Relaxed surfaces of V3Te2 (I4/mmm)

Miller indices refer to the conventional cell with roughly a = 3.3 Å, c = 18.3 Å. A slab's termination, or an adsorbate's site, needn't be the most stable one. Unless it was free, the lattice is the bulk crystal's, which may come from another functional.

A (318) slab (24 Te and 36 V atoms, net moment 2.9 μB), relaxed in r2SCAN+rVV10 with the first 22 atoms held:
60
Lattice="10.3783 0 0 -3.2004 10.0275 0 0 0 25.8397" pbc="T T F"
Te 7.982 2.544 10.938
V 3.901 0.136 11.091
V 5.645 4.008 11.263
Te 1.564 1.599 11.416
V 3.44 5.513 11.654
Te 5.314 9.427 11.891
V 1.245 7.022 12.049
V 6.165 0.859 12.21
Te -1.103 8.482 12.369
V 3.971 2.368 12.606
Te 5.847 6.282 12.844
V 1.766 3.873 12.996
V 3.51 7.745 13.169
Te -0.571 5.336 13.321
V 1.305 9.25 13.559
Te 6.379 3.136 13.796
V 2.311 0.732 13.955
V 4.031 4.596 14.115
Te -0.037 2.191 14.274
V 1.837 6.105 14.511
Te 3.713 10.019 14.749
V -0.368 7.61 14.901
Te 7.152 1.645 6.661
Te 3.516 5.468 6.738
V 4.888 3.148 7.425
V 6.053 6.292 7.467
V 3.795 7.89 8.09
Te 6.344 8.918 8.071
V 5.491 0.301 8.24
Te 3.054 1.465 8.284
V 6.845 3.386 8.613
Te 0.959 8.074 8.743
V 4.831 4.914 9.083
V 7.608 0.319 9.341
V 2.726 6.201 9.452
Te 7.451 5.827 9.726
V 5.384 1.958 9.907
V 5.13 7.398 10.116
V 3.235 3.376 10.284
Te 0.828 4.702 10.381
V 2.86 8.69 10.676
V 4.623 1.456 14.961
V 2.42 2.945 15.434
Te -2.704 8.998 15.435
V 0.174 4.421 15.835
Te 4.297 6.884 15.793
V 1.968 8.252 15.794
V -0.072 9.977 16.112
V 0.881 1.322 16.679
V 2.557 5.116 16.726
Te 4.889 3.502 16.808
Te -1.639 6.207 17.069
Te 8.991 2.72 17.39
V 0.865 6.792 17.448
V 3.035 1.851 17.699
V -1.301 8.906 17.8
V 1.019 3.554 18.233
Te 1.401 9.328 18.305
Te 1.182 0.983 19.431
Te 2.263 5.611 19.387

A (116) slab (12 Te and 18 V atoms, net moment 0.9 μB), relaxed in r2SCAN+rVV10:
30
Lattice="4.7067 0 0 0 11.3983 0 0 0 27.2636" pbc="T T F"
Te 0 10.129 7.168
V 2.353 9.823 8.532
Te 2.353 1.001 9.088
V 0 8.896 9.494
V 0 11.242 9.98
Te 0 6.358 10.224
V 2.353 7.802 10.153
Te 0 2.419 11
V 2.353 10.214 10.973
V 0 8.967 11.836
V 2.353 1.284 11.862
V 0 0.221 12.706
Te 2.353 3.893 12.711
Te 2.353 7.926 12.791
V 2.353 10.591 13.549
V 0 2.823 13.714
Te 0 5.489 14.473
V 2.353 1.796 14.558
Te 0 9.521 14.553
V 0 0.732 15.401
V 2.353 4.448 15.427
V 0 3.2 16.291
Te 2.353 10.995 16.263
Te 2.353 7.057 17.04
V 0 5.613 17.111
V 2.353 2.172 17.283
V 2.353 4.518 17.769
Te 0 1.015 18.175
V 0 3.591 18.732
Te 2.353 3.285 20.096

A (112) slab (12 Te and 18 V atoms, net moment 0.8 μB), relaxed in r2SCAN+rVV10:
30
Lattice="4.7067 0 0 0 9.2497 0 0 0 27.3692" pbc="T T F"
Te 0 3.359 6.877
V 2.353 2.484 7.969
Te 0 7.866 8.079
V 0 1.235 8.444
V 2.353 9.214 8.599
Te 2.353 4.583 9.553
V 0 3.164 9.886
V 2.353 1.805 10.352
V 0 0.314 10.604
Te 2.353 8.199 11.044
Te 0 5.078 11.879
V 2.353 3.681 12.192
V 0 2.371 12.517
V 2.353 1.075 12.844
Te 0 8.948 13.305
Te 2.353 5.697 14.064
V 0 4.321 14.526
V 2.353 3.025 14.852
V 0 1.715 15.177
Te 2.353 0.318 15.49
Te 0 6.446 16.325
V 2.353 5.082 16.765
V 0 3.591 17.017
V 2.353 2.232 17.483
Te 0 0.813 17.816
V 0 5.432 18.77
V 2.353 4.161 18.925
Te 2.353 6.779 19.29
V 0 2.912 19.401
Te 2.353 2.037 20.492

A (114) slab (12 Te and 18 V atoms, net moment 1 μB), relaxed in r2SCAN+rVV10:
30
Lattice="4.7098 0 0 -2.3549 10.1076 0 0 0 27.5745" pbc="T T F"
Te 0 2.817 6.998
V 2.355 3.401 8.266
V 0 4.502 9.023
Te 2.355 0.998 9.34
Te 0 7.132 9.279
V 2.355 5.699 9.457
V 0 2.299 9.982
V 2.355 3.512 10.746
V 0 4.905 11.337
Te 2.355 10.077 11.485
V 2.355 1.264 12.11
Te 2.355 6.133 12.065
V 0 2.466 12.725
V 2.355 3.657 13.336
Te 0 8.994 13.471
Te 0 4.891 14.103
V 0 0.12 14.238
V 2.355 1.312 14.85
V 0 2.514 15.465
Te 2.355 7.752 15.51
Te 2.355 3.808 16.09
V 0 8.98 16.237
V 0 0.266 16.828
V 2.355 1.479 17.593
V 2.355 8.186 18.117
Te 0 2.78 18.235
Te 0 6.753 18.295
V 0 9.383 18.552
V 0 0.376 19.308
Te 2.355 0.96 20.577

A (118) slab (16 Te and 24 V atoms, net moment 1.3 μB), relaxed in r2SCAN+rVV10 with the first 22 atoms held:
40
Lattice="4.7098 0 0 -2.3549 12.9854 0 0 0 29.9573" pbc="T T F"
V 0 6.295 11.589
V 2.355 9.821 11.884
Te 0 3.575 12.143
V 2.355 7.206 12.547
Te 0 10.835 12.951
V 2.355 4.599 13.221
V 0 8.105 13.494
Te 2.355 1.869 13.764
V 0 5.499 14.168
Te 2.355 9.13 14.572
V 0 2.883 14.832
V 2.355 6.409 15.126
Te 0 0.163 15.385
V 2.355 3.794 15.79
Te 0 7.423 16.193
V 2.355 1.187 16.463
V 0 4.693 16.737
Te 0 11.443 17.006
V 0 2.087 17.41
Te 2.355 5.718 17.815
V 2.355 12.457 18.074
V 2.355 2.997 18.368
Te 2.355 9.243 7.121
V 0 9.405 8.504
Te 0 6.794 8.811
V 2.355 10.238 9.563
V 2.355 7.861 9.803
V 0 11.239 10.345
Te 2.355 5.228 10.57
Te 2.355 12.666 10.61
V 0 8.782 10.903
V 2.355 0.51 19.054
Te 2.355 9.612 19.347
Te 0 4.065 19.387
V 0 11.039 19.612
V 0 1.432 20.154
V 2.355 12.04 20.394
Te 2.355 2.498 21.146
V 0 12.873 21.453
Te 0 0.05 22.836

A (118) slab (24 Te and 36 V atoms, net moment 4.3 μB), relaxed in r2SCAN+rVV10 with the first 22 atoms held:
60
Lattice="4.7098 0 0 -2.3549 12.9854 0 0 0 36.4415" pbc="T T F"
V 0 2.883 14.832
V 2.355 6.409 15.126
Te 0 0.163 15.385
V 2.355 3.794 15.79
Te 0 7.423 16.193
V 2.355 1.187 16.463
V 0 4.693 16.737
Te 0 11.443 17.006
V 0 2.087 17.41
Te 2.355 5.718 17.815
V 2.355 12.457 18.074
V 2.355 2.997 18.368
Te 2.355 9.736 18.627
V 2.355 0.382 19.032
Te 0 4.011 19.435
V 0 10.761 19.705
V 0 1.282 19.979
Te 0 8.031 20.249
V 2.355 11.66 20.652
Te 2.355 2.306 21.057
V 2.355 9.045 21.316
V 0 12.571 21.61
Te 2.355 9.41 7.217
V 0 9.551 8.597
Te 0 6.93 8.853
V 2.355 10.375 9.672
V 2.355 7.956 9.886
V 0 11.373 10.471
Te 2.355 5.258 10.576
Te 2.355 12.792 10.741
V 0 8.882 10.976
V 0 6.294 11.585
V 2.355 10.001 11.997
Te 0 3.572 12.151
V 2.355 7.276 12.505
Te 0 10.934 13.085
V 2.355 4.578 13.253
V 0 8.15 13.516
Te 2.355 1.859 13.765
V 0 5.524 14.15
Te 2.355 9.107 14.614
Te 2.355 6.348 21.827
V 0 9.93 22.292
Te 0 0.61 22.677
V 0 7.304 22.926
V 2.355 10.876 23.189
Te 0 4.52 23.357
V 2.355 8.178 23.937
Te 0 11.882 24.291
V 2.355 5.453 24.444
V 0 9.16 24.857
V 0 6.572 25.466
Te 2.355 2.663 25.7
Te 2.355 10.196 25.866
V 0 4.081 25.971
V 2.355 7.498 26.556
V 2.355 5.079 26.77
Te 0 8.525 27.589
V 0 5.903 27.844
Te 2.355 6.044 29.225

A (110) slab (12 Te and 18 V atoms, net moment 0.9 μB), relaxed in r2SCAN+rVV10:
30
Lattice="4.7098 0 0 -2.3549 8.9449 0 0 0 26.3267" pbc="T T F"
Te 2.355 2.494 6.7
Te 0 6.534 6.77
V 0 1.331 7.539
V 2.355 7.676 7.586
V 2.355 0.058 7.722
V 2.355 1.513 9.57
Te 0 2.948 9.633
V 0 7.52 9.616
V 0 0.011 9.711
Te 2.355 6.075 9.665
V 0 1.356 11.923
V 2.355 0.016 11.953
Te 2.355 2.804 12.022
Te 0 6.18 12.042
V 2.355 7.613 11.978
V 2.355 1.332 14.349
Te 0 2.765 14.285
Te 2.355 6.141 14.304
V 0 7.589 14.404
V 2.355 8.929 14.374
V 0 8.934 16.615
V 0 1.425 16.711
Te 2.355 2.87 16.662
Te 0 5.997 16.694
V 2.355 7.432 16.756
V 2.355 8.886 18.605
V 2.355 1.269 18.741
V 0 7.614 18.788
Te 0 2.411 19.556
Te 2.355 6.451 19.626

A (103) slab (16 Te and 24 V atoms, net moment 4.5 μB), relaxed in r2SCAN+rVV10:
40
Lattice="6.6585 0 0 1.6613 10.2445 0 0 0 26.1882" pbc="T T F"
Te 1.704 7.121 6.385
V 8.211 9.618 7.444
Te 5.126 9.71 7.541
Te 6.656 1.938 8.129
V 6.935 7.808 8.547
V 3.195 7.931 8.452
Te 4.97 5.976 8.819
V 1.58 0.177 9.519
V 5.137 0.148 9.607
V 5.006 8.528 10.297
V 1.714 8.563 10.341
V 3.409 6.68 11.092
V 6.577 6.685 11.119
Te 3.341 0.934 11.448
Te 1.665 4.63 11.489
Te 6.704 0.903 11.64
Te 4.99 4.516 11.778
V 3.405 9.04 12.356
V 6.579 9.038 12.35
V 1.674 7.001 13.089
V 4.987 6.997 13.099
V 3.256 4.957 13.832
V 6.74 4.96 13.838
Te 1.67 9.481 14.411
Te 4.954 2.85 14.548
Te 1.659 2.819 14.741
Te 4.995 9.368 14.7
V 3.251 7.318 15.096
V 6.743 7.313 15.069
V 4.946 5.434 15.847
V 1.654 5.47 15.891
V 6.521 3.605 16.581
V 3.419 3.575 16.669
Te 1.691 8.022 17.369
V 6.384 6.19 17.641
V 3.466 6.067 17.736
Te 5.002 1.815 18.059
Te 1.535 4.287 18.647
V 5.108 4.38 18.744
Te 4.957 6.876 19.803

A (3 1 10) slab (24 Te and 36 V atoms, net moment 1.1 μB), relaxed in r2SCAN+rVV10 with the first 22 atoms held:
60
Lattice="10.3783 0 0 0.0028 10.53 0 0 0 25.2016" pbc="T T F"
V 6.109 4.209 10.664
V 4.449 2.103 10.909
Te 2.635 10.527 11.062
Te 9.05 1.049 11.174
V 7.237 9.473 11.327
V 5.577 7.367 11.572
V 3.904 5.261 11.809
Te 2.1 3.155 11.969
Te 8.517 4.208 12.081
V 6.713 2.102 12.241
V 5.043 10.526 12.478
V 3.383 8.42 12.723
Te 1.567 6.314 12.876
Te 7.984 7.367 12.988
V 6.168 5.261 13.141
V 4.508 3.154 13.386
V 2.835 1.048 13.623
Te 1.034 9.472 13.784
Te 7.451 10.525 13.895
V 5.648 8.419 14.056
V 3.974 6.313 14.293
V 2.314 4.207 14.538
Te 9.34 9.421 6.15
Te 6.17 7.223 6.768
Te 7.987 2.022 7.123
V 6.832 9.959 7.278
V 8.807 7.462 7.76
Te 4.47 0.631 7.911
V 7.366 5.327 8.209
V 5.84 3.073 8.427
Te 9.973 5.085 8.593
V 8.696 10.396 8.676
Te 3.565 4.185 9.132
V 7.012 8.341 9.088
V 5.36 6.239 9.287
V 8.112 3.14 9.618
V 6.596 0.938 9.733
Te 3.121 7.456 10.037
V 4.93 9.456 10.047
Te 9.644 8.299 10.141
V 7.916 6.105 10.277
V 5.201 1.116 14.862
Te 7.022 3.105 14.9
Te 0.445 2.218 14.956
V 3.497 9.605 15.104
V 1.777 7.463 15.419
V 4.682 4.04 15.556
V 3.189 2.012 15.813
Te 6.101 6.262 16.113
V 1.405 0.065 16.249
V 4.049 7.885 16.52
Te 0.753 5.25 16.767
Te 9.961 8.599 16.777
Te 5.923 9.811 16.816
V 3.384 5.53 16.978
V 1.573 2.692 17.43
V 3.512 0.159 17.469
V 2.041 8.485 17.885
Te 4.196 3.085 18.116
Te 1.349 0.483 19.03

A (101) slab (16 Te and 24 V atoms, net moment 3.7 μB), relaxed in r2SCAN+rVV10:
40
Lattice="6.6585 0 0 -1.6657 9.0984 0 0 0 27.6524" pbc="T T F"
Te 0.021 1.958 7.423
Te 5.007 5.727 7.474
V 4.88 8.43 7.664
Te 1.813 8.606 7.692
V -0.164 7.252 9.1
V 3.612 7.143 9.261
V 1.6 0.804 9.352
V 5.144 0.835 9.425
Te 1.613 5.553 10.116
V 1.686 8.416 10.691
V 5.037 8.457 10.73
Te 3.358 2.203 10.904
Te 0.047 2.229 11.087
V 0.075 6.939 12.049
V 3.242 6.946 12.06
V 1.75 0.478 12.457
V 4.933 0.476 12.459
Te 4.989 5.128 13.095
Te 1.658 5.105 13.396
V 1.66 7.879 13.827
V 5.006 7.881 13.825
Te 0.014 1.557 14.256
Te 3.342 1.534 14.558
V -0.077 6.184 15.195
V 3.397 6.186 15.193
V -0.068 8.821 15.604
V 3.423 8.814 15.593
Te 1.625 4.433 16.565
Te 4.973 4.459 16.748
V 1.628 7.303 16.923
V 4.979 7.345 16.962
Te 0.059 1.109 17.537
V 3.186 5.827 18.227
V 0.072 5.858 18.3
V 3.053 8.617 18.391
V 0.171 8.508 18.552
Te 4.852 7.155 19.961
V 1.785 7.331 19.988
Te 3.324 0.935 20.178
Te 1.652 4.704 20.23

A (001) slab (4 Te and 6 V atoms), relaxed in RPBE:
10
Lattice="4.7067 0 0 0 4.7098 0 0 0 20.1707" pbc="T T F"
Te 0 0 7.257
Te 2.353 2.355 7.257
V 2.353 0 8.786
V 0 2.355 8.786
V 0 0 10.085
V 2.353 2.355 10.085
V 2.353 0 11.385
V 0 2.355 11.385
Te 0 0 12.914
Te 2.353 2.355 12.914

A (001) slab with H added as an adsorbate (1 H, 8 Te and 12 V atoms), relaxed in RPBE with the first 12 atoms held:
21
Lattice="4.7067 4.7098 0 -4.7067 4.7098 0 0 0 20.1707" pbc="T T F"
Te 0 0 6.007
Te -2.353 2.355 6.007
Te 2.353 2.355 6.007
Te 0 4.71 6.007
V 0 2.355 7.536
V -2.353 4.71 7.536
V 2.353 4.71 7.536
V 0 7.065 7.536
V 0 0 8.835
V -2.353 2.355 8.835
V 2.353 2.355 8.835
V 0 4.71 8.835
V 2.354 4.71 10.008
V 0.001 2.355 10.146
V 0.001 7.065 10.146
V -2.353 4.71 10.348
Te 2.354 2.405 11.652
Te 0.052 4.71 11.651
Te 4.656 4.71 11.652
Te 2.354 7.014 11.652
H -2.354 4.71 12.035

A (001) slab with S added as an adsorbate (1 S, 8 Te and 12 V atoms), relaxed in RPBE with the first 12 atoms held:
21
Lattice="4.7067 4.7098 0 -4.7067 4.7098 0 0 0 20.1707" pbc="T T F"
Te 0 0 6.007
Te -2.353 2.355 6.007
Te 2.353 2.355 6.007
Te 0 4.71 6.007
V 0 2.355 7.536
V -2.353 4.71 7.536
V 2.353 4.71 7.536
V 0 7.065 7.536
V 0 0 8.835
V -2.353 2.355 8.835
V 2.353 2.355 8.835
V 0 4.71 8.835
V 0 7.065 9.918
V -2.353 4.71 10.205
V 2.353 4.71 10.205
V 0 2.355 10.458
Te 0 4.766 11.681
Te -2.295 7.065 11.68
Te 2.295 7.065 11.68
Te 0 9.363 11.681
S 0 2.355 13.235

A (001) slab with S added as an adsorbate (1 S, 8 Te and 12 V atoms), relaxed in RPBE with the first 12 atoms held:
21
Lattice="4.7067 4.7098 0 -4.7067 4.7098 0 0 0 20.1707" pbc="T T F"
Te 0 0 6.007
Te -2.353 2.355 6.007
Te 2.353 2.355 6.007
Te 0 4.71 6.007
V 0 2.355 7.536
V -2.353 4.71 7.536
V 2.353 4.71 7.536
V 0 7.065 7.536
V 0 0 8.835
V -2.353 2.355 8.835
V 2.353 2.355 8.835
V 0 4.71 8.835
V 2.352 4.694 10.14
V -0.017 7.063 10.142
V 0.014 2.353 10.156
V -2.355 4.724 10.158
Te 2.351 2.353 11.706
Te -0.001 4.709 11.68
Te 4.701 4.704 11.68
Te 2.353 7.064 11.671
S 2.355 2.36 14.032
